Relaxed crystal structures

Er5Ru19P12 (P-62m), relaxed in r2SCAN:
{"group": "P-62m", "cell": {"a": 12.413, "c": 3.95}, "sites": [["Er", "2c", "1/3", "2/3", 0], ["Er", "3g", 0.1834, 0, 0.5], ["Ru", "1a", 0, 0, 0], ["Ru", "3f", 0.5547, 0, 0], ["Ru", "3g", 0.7178, 0, 0.5], ["Ru", "6j", 0.1852, 0.8083, 0], ["Ru", "6k", 0.1261, 0.4925, 0.5], ["P", "3f", 0.3726, 0, 0], ["P", "3f", 0.8157, 0, 0], ["P", "6k", 0.1716, 0.6941, 0.5]]}

Ru4ZnP2 (Pnma), relaxed in r2SCAN:
{"group": "Pnma", "cell": {"a": 16.379, "b": 3.823, "c": 5.956}, "sites": [["Ru", "4c", 0.0416, 0.25, 0.1337], ["Ru", "4c", 0.1761, 0.25, 0.7522], ["Ru", "4c", 0.1924, 0.25, 0.301], ["Ru", "4c", 0.4314, 0.25, 0.0259], ["Zn", "4c", 0.357, 0.25, 0.5303], ["P", "4c", 0.0341, 0.25, 0.7505], ["P", "4c", 0.287, 0.25, 0.0188]]}

Ru4ZnP2 (I4/mmm), relaxed in r2SCAN:
{"group": "I4/mmm", "cell": {"a": 2.867, "c": 21.772}, "sites": [["Zn", "2a", 0, 0, 0], ["Ru", "4e", 0, 0, 0.42], ["Ru", "4e", 0, 0, 0.2942], ["P", "4e", 0, 0, 0.1398]]}

YRu2P2 (I4/mmm), relaxed in r2SCAN:
{"group": "I4/mmm", "cell": {"a": 4.032, "c": 9.569}, "sites": [["Y", "2a", 0, 0, 0], ["Ru", "4d", 0, 0.5, 0.25], ["P", "4e", 0, 0, 0.3739]]}

KRu2P2 (I4/mmm), relaxed in r2SCAN:
{"group": "I4/mmm", "cell": {"a": 4.02, "c": 12.518}, "sites": [["K", "2a", 0, 0, 0], ["Ru", "4d", 0, 0.5, 0.25], ["P", "4e", 0, 0, 0.3388]]}

Ru2P (Pnma), relaxed in r2SCAN:
{"group": "Pnma", "cell": {"a": 5.94, "b": 3.872, "c": 6.852}, "sites": [["Ru", "4c", 0.8596, 0.25, 0.0738], ["Ru", "4c", 0.9735, 0.25, 0.6576], ["P", "4c", 0.2445, 0.25, 0.1117]]}
